Relaxed surfaces of LiSbAu (F-43m)

Miller indices refer to the conventional cell with roughly a = 6.3 Å. A slab's termination, or an adsorbate's site, needn't be the most stable one. Unless it was free, the lattice is the bulk crystal's, which may come from another functional.

A (110) slab (7 Au, 7 Li and 7 Sb atoms), relaxed in r2SCAN:
21
Lattice="4.4735 0 0 0 6.3265 0 0 0 27.7006" pbc="T T F"
Sb 0 3.188 6.995
Li 0 0.156 7.333
Au 2.237 1.796 7.416
Au 0 4.661 9.292
Sb 2.237 6.272 9.387
Li 2.237 3.216 9.559
Au 2.237 1.511 11.634
Sb 0 3.105 11.61
Li 0 6.253 11.584
Li 2.237 3.101 13.85
Au 0 4.668 13.85
Sb 2.237 6.259 13.85
Au 2.237 1.511 16.066
Sb 0 3.105 16.09
Li 0 6.253 16.116
Li 2.237 3.216 18.142
Sb 2.237 6.272 18.314
Au 0 4.661 18.409
Au 2.237 1.796 20.284
Li 0 0.156 20.368
Sb 0 3.188 20.706

A (111) slab (4 Au, 4 Li and 4 Sb atoms), relaxed in r2SCAN with the first 6 atoms held:
12
Lattice="4.4735 0 0 -2.2368 3.8742 0 0 0 27.0641" pbc="T T F"
Sb 2.237 1.291 10.793
Au 0 0 11.706
Li 0 2.583 12.619
Sb 0 0 14.445
Au 0 2.583 15.358
Li 2.237 1.291 16.272
Sb 0 2.583 7.339
Au 2.237 1.291 8.037
Li 0 0 8.995
Sb 0 2.583 18.218
Au 2.237 1.291 18.864
Li 0 0 19.551

A (331) slab (10 Au, 10 Li and 10 Sb atoms), relaxed in r2SCAN with the first 12 atoms held:
30
Lattice="4.4735 0 0 2.2368 9.7498 0 0 0 28.0683" pbc="T T F"
Sb 4.474 4.105 11.494
Au 2.237 2.566 11.857
Li 4.474 1.026 12.22
Sb 2.237 7.697 12.946
Au 4.474 6.158 13.308
Li 2.237 4.618 13.671
Sb 2.237 1.539 14.397
Au 0 0 14.76
Li 4.474 8.21 15.123
Sb 4.474 5.131 15.848
Au 2.237 3.592 16.211
Li 4.474 2.053 16.574
Sb 4.471 3.083 7.116
Au 2.235 1.819 7.75
Li 4.473 0.166 8.015
Sb 2.236 6.677 8.615
Au 4.476 5.159 8.832
Li 2.238 3.799 9.453
Sb 2.236 0.484 10.07
Au 2.239 8.681 10.406
Li 4.476 7.105 10.742
Sb 2.237 8.678 17.292
Au 4.475 7.143 17.744
Li 2.239 5.696 17.854
Au 4.475 1.087 18.922
Sb 2.237 2.6 18.878
Li 4.476 9.272 19.335
Au 2.237 4.917 20.304
Sb 4.473 6.367 20.373
Li 4.474 3.409 20.49

A (311) slab (16 Au, 16 Li and 16 Sb atoms), relaxed in r2SCAN with the first 22 atoms held:
48
Lattice="7.7484 0 0 2.5828 8.5661 0 0 0 29.5401" pbc="T T F"
Au 6.457 2.726 11.432
Au 7.748 7.009 11.432
Sb 3.874 3.504 11.909
Sb 5.166 7.787 11.909
Li 5.166 0.779 12.863
Li 6.457 5.062 12.863
Au 2.583 1.557 13.339
Au 3.874 5.841 13.339
Sb 7.748 2.336 13.816
Sb 9.04 6.619 13.816
Li 2.583 3.894 14.77
Li 3.874 8.177 14.77
Au 6.457 0.389 15.247
Au 7.748 4.672 15.247
Sb 3.874 1.168 15.724
Sb 5.166 5.451 15.724
Li 6.457 2.726 16.678
Li 7.748 7.009 16.678
Au 3.874 3.504 17.154
Au 5.166 7.787 17.154
Sb 0 0 17.631
Sb 1.291 4.283 17.631
Li 7.51 0.112 7.342
Sb 2.283 1.645 7.861
Sb 3.581 5.933 7.887
Au 6.086 5.175 8.092
Au 4.796 0.892 8.153
Li 5.068 3.181 9.24
Li 6.376 7.391 9.231
Au 2.569 3.894 9.346
Au 3.913 8.169 9.444
Sb 7.812 4.654 10.038
Sb 6.533 0.368 10.083
Li 1.363 1.956 10.874
Li 2.642 6.183 10.874
Li 2.492 1.533 18.326
Li 3.762 5.921 18.321
Au 9.076 6.551 19.228
Au 7.941 2.357 19.287
Sb 5.279 3.086 19.493
Sb 6.458 7.366 19.514
Li 6.303 0.454 20.312
Li 2.542 3.87 20.327
Li 7.419 4.773 20.402
Au 3.653 1.302 20.6
Au 4.785 5.458 20.618
Sb 1.164 1.144 21.533
Sb 2.782 6.926 21.533
